Relaxed structures: F-43m TbNiSb(110) on P21/m HfSe3(001)

3 cells of TbNiSb(110) on 4 of HfSe3(001), with [1-1-2] along [010]; the film is strained by −1.7% and −3.7% in the plane and +1.9% along its normal. The learned potential PET-MAD placed the film on the substrate, for up to three pairs of terminations. DFT then relaxed up to 6 Å on each side of the interface, with the rest of the substrate held and the rest of the film rigid, and the same atoms of each slab alone.

The interface (24 Hf, 30 Ni, 30 Sb, 72 Se and 30 Tb atoms), relaxed in r2SCAN+rVV10:
186
Lattice="7.4461 0 0 0 10.7531 0 0 0 61.44" pbc="T T F"
Se 0.925 2.143 6.618
Se 4.648 2.143 6.618
Se 0.932 5.163 6.597
Se 4.656 5.163 6.597
Se 0.925 7.519 6.618
Se 4.648 7.519 6.618
Se 0.932 10.54 6.597
Se 4.656 10.54 6.597
Hf 2.79 0.96 8.218
Hf 6.513 0.96 8.218
Hf 2.79 6.336 8.218
Hf 6.513 6.336 8.218
Se 2.792 3.65 9.208
Se 6.516 3.65 9.208
Se 2.792 9.026 9.208
Se 6.516 9.026 9.208
Se 0.93 0.956 10.188
Se 4.653 0.956 10.188
Se 0.93 6.333 10.188
Se 4.653 6.333 10.188
Hf 0.931 3.645 11.175
Hf 4.654 3.645 11.175
Hf 0.931 9.022 11.175
Hf 4.654 9.022 11.175
Se 2.792 2.452 12.773
Se 6.515 2.452 12.773
Se 2.792 4.816 12.805
Se 6.515 4.816 12.805
Se 2.792 7.828 12.773
Se 6.515 7.828 12.773
Se 2.792 10.193 12.805
Se 6.515 10.193 12.805
Se 0.931 1.014 16.015
Se 4.654 1.014 16.015
Se 0.931 3.378 16.047
Se 4.654 3.378 16.047
Se 0.931 6.39 16.015
Se 4.654 6.39 16.015
Se 0.931 8.754 16.047
Se 4.654 8.754 16.047
Hf 2.792 2.184 17.645
Hf 6.515 2.184 17.645
Hf 2.792 7.561 17.645
Hf 6.515 7.561 17.645
Se 2.792 4.875 18.624
Se 6.515 4.875 18.624
Se 2.792 10.252 18.624
Se 6.515 10.252 18.624
Se 0.931 2.185 19.611
Se 4.654 2.185 19.611
Se 0.931 7.561 19.611
Se 4.654 7.561 19.611
Hf 0.931 4.876 20.59
Hf 4.654 4.876 20.59
Hf 0.931 10.253 20.59
Hf 4.654 10.253 20.59
Se 2.792 0.67 22.22
Se 6.515 0.67 22.22
Se 2.792 3.683 22.188
Se 6.515 3.683 22.188
Se 2.792 6.047 22.22
Se 6.515 6.047 22.22
Se 2.792 9.059 22.188
Se 6.515 9.059 22.188
Se 0.931 2.244 25.43
Se 4.654 2.244 25.43
Se 0.931 7.621 25.43
Se 4.654 7.621 25.43
Se 0.931 4.609 25.463
Se 4.654 4.609 25.463
Se 0.931 9.985 25.463
Se 4.654 9.985 25.463
Hf 2.792 3.415 27.06
Hf 6.515 3.415 27.06
Hf 2.792 8.792 27.06
Hf 6.515 8.792 27.06
Se 2.848 0.713 27.986
Se 6.394 0.764 28.055
Se 2.816 6.078 28.118
Se 6.528 6.128 28.106
Se 0.889 3.427 29.035
Se 0.943 8.761 28.951
Se 4.671 8.819 29.007
Se 4.628 3.428 29.1
Hf 0.96 0.652 29.783
Hf 0.951 6.162 30.111
Hf 4.697 6.19 30.105
Hf 4.538 0.76 30.152
Se 2.375 2.014 31.423
Se 2.87 7.661 31.399
Se 6.609 10.127 31.381
Se 2.68 10.229 31.535
Se 6.493 4.912 31.596
Se 6.646 7.571 31.645
Se 2.687 4.898 32.032
Se 5.583 1.951 32.409
Tb 4.67 3.998 33.963
Tb 7.146 0.25 34.057
Tb 2.206 7.385 34.09
Ni 2.049 4.625 34.385
Ni 6.948 8.114 34.356
Sb 4.609 9.25 34.438
Ni 4.57 1.11 34.457
Sb 2.247 2.065 34.532
Sb 7.187 5.619 34.607
Sb 5.771 1.983 36.539
Sb 3.293 5.542 36.531
Sb 0.81 9.131 36.467
Ni 0.799 1.034 36.556
Ni 5.761 4.647 36.575
Tb 5.756 7.366 36.627
Ni 3.247 8.201 36.562
Tb 3.315 0.141 36.66
Tb 0.825 3.712 36.664
Tb 7.02 0.151 38.824
Tb 4.534 3.743 38.843
Tb 2.041 7.33 38.831
Ni 4.528 1.059 38.891
Sb 2.038 1.939 38.897
Ni 2.036 4.641 38.884
Sb 6.988 5.538 38.876
Ni 6.99 8.222 38.876
Sb 4.507 9.117 38.9
Tb 3.293 0.157 41.13
Ni 0.786 1.047 41.13
Sb 5.753 1.95 41.129
Tb 0.811 3.742 41.13
Ni 5.75 4.631 41.13
Sb 3.271 5.534 41.129
Tb 5.775 7.326 41.13
Ni 3.268 8.216 41.13
Sb 0.789 9.118 41.129
Tb 7.016 0.157 43.405
Ni 4.509 1.047 43.405
Sb 2.03 1.95 43.404
Tb 4.534 3.742 43.405
Ni 2.027 4.631 43.405
Sb 6.994 5.534 43.404
Tb 2.052 7.326 43.405
Ni 6.991 8.216 43.405
Sb 4.512 9.118 43.404
Tb 3.293 0.157 45.681
Ni 0.786 1.047 45.681
Sb 5.753 1.95 45.679
Tb 0.811 3.742 45.681
Ni 5.75 4.631 45.681
Sb 3.271 5.534 45.679
Tb 5.775 7.326 45.681
Ni 3.268 8.216 45.681
Sb 0.789 9.118 45.679
Tb 7.016 0.157 47.956
Ni 4.509 1.047 47.956
Sb 2.03 1.95 47.955
Tb 4.534 3.742 47.956
Ni 2.027 4.631 47.956
Sb 6.994 5.534 47.955
Tb 2.052 7.326 47.956
Ni 6.991 8.216 47.956
Sb 4.512 9.118 47.955
Tb 3.293 0.157 50.232
Ni 0.786 1.047 50.232
Sb 5.753 1.95 50.23
Tb 0.811 3.742 50.232
Ni 5.75 4.631 50.232
Sb 3.271 5.534 50.23
Tb 5.775 7.326 50.232
Ni 3.268 8.216 50.232
Sb 0.789 9.118 50.23
Tb 7.013 0.154 52.49
Ni 4.49 1.035 52.498
Sb 2.039 1.958 52.511
Tb 4.531 3.738 52.49
Ni 2.008 4.619 52.498
Sb 7.003 5.542 52.511
Tb 2.049 7.322 52.49
Ni 6.972 8.204 52.498
Sb 4.521 9.126 52.511
Ni 0.737 1.013 54.591
Ni 5.701 4.598 54.591
Ni 3.219 8.182 54.591
Tb 3.327 0.18 54.797
Sb 5.785 1.988 54.845
Tb 0.845 3.764 54.797
Sb 3.303 5.573 54.845
Tb 5.809 7.349 54.797
Sb 0.821 9.157 54.845

The strained slab of F-43m TbNiSb(110) alone (30 Ni, 30 Sb and 30 Tb atoms), relaxed in r2SCAN+rVV10:
90
Lattice="7.4461 0 0 0 10.7531 0 0 0 33.6" pbc="T T F"
Sb 2.011 1.984 6.478
Sb 6.975 5.568 6.478
Sb 4.493 9.153 6.478
Tb 6.994 0.181 6.57
Tb 4.512 3.765 6.57
Tb 2.03 7.349 6.57
Ni 4.452 1.046 6.786
Ni 1.97 4.63 6.786
Ni 6.934 8.215 6.786
Tb 3.273 0.17 8.84
Ni 0.714 1.02 8.835
Sb 5.743 1.975 8.826
Tb 0.791 3.755 8.84
Ni 5.678 4.605 8.835
Sb 3.261 5.559 8.826
Tb 5.755 7.339 8.84
Ni 3.197 8.189 8.835
Sb 0.779 9.144 8.826
Tb 6.984 0.165 11.107
Ni 4.485 1.062 11.122
Sb 1.999 1.957 11.115
Tb 4.502 3.749 11.107
Ni 2.003 4.646 11.122
Sb 6.963 5.541 11.115
Tb 2.02 7.334 11.107
Ni 6.967 8.23 11.122
Sb 4.481 9.126 11.115
Tb 3.268 0.169 13.38
Ni 0.761 1.058 13.38
Sb 5.728 1.961 13.379
Tb 0.786 3.753 13.38
Ni 5.725 4.643 13.38
Sb 3.246 5.546 13.379
Tb 5.75 7.338 13.38
Ni 3.243 8.227 13.38
Sb 0.764 9.13 13.379
Tb 6.991 0.169 15.656
Ni 4.484 1.058 15.656
Sb 2.005 1.961 15.655
Tb 4.509 3.753 15.656
Ni 2.002 4.643 15.656
Sb 6.969 5.546 15.655
Tb 2.027 7.338 15.656
Ni 6.966 8.227 15.656
Sb 4.487 9.13 15.655
Tb 3.268 0.169 17.931
Ni 0.761 1.058 17.931
Sb 5.728 1.961 17.93
Tb 0.786 3.753 17.931
Ni 5.725 4.643 17.931
Sb 3.246 5.546 17.93
Tb 5.75 7.338 17.931
Ni 3.243 8.227 17.931
Sb 0.764 9.13 17.93
Tb 6.991 0.169 20.207
Ni 4.484 1.058 20.207
Sb 2.005 1.961 20.205
Tb 4.509 3.753 20.207
Ni 2.002 4.643 20.207
Sb 6.969 5.546 20.205
Tb 2.027 7.338 20.207
Ni 6.966 8.227 20.207
Sb 4.487 9.13 20.205
Tb 3.268 0.169 22.482
Ni 0.761 1.058 22.482
Sb 5.728 1.961 22.481
Tb 0.786 3.753 22.482
Ni 5.725 4.643 22.482
Sb 3.246 5.546 22.481
Tb 5.75 7.338 22.482
Ni 3.243 8.227 22.482
Sb 0.764 9.13 22.481
Tb 6.988 0.165 24.74
Ni 4.465 1.046 24.749
Tb 4.506 3.749 24.74
Ni 1.983 4.631 24.749
Tb 2.024 7.334 24.74
Ni 6.947 8.215 24.749
Sb 2.014 1.969 24.762
Sb 6.978 5.553 24.762
Sb 4.496 9.138 24.762
Ni 0.712 1.025 26.842
Ni 5.676 4.609 26.842
Ni 3.194 8.194 26.842
Tb 3.302 0.191 27.048
Tb 0.82 3.776 27.048
Tb 5.784 7.36 27.048
Sb 5.76 2 27.096
Sb 3.278 5.584 27.096
Sb 0.796 9.169 27.096
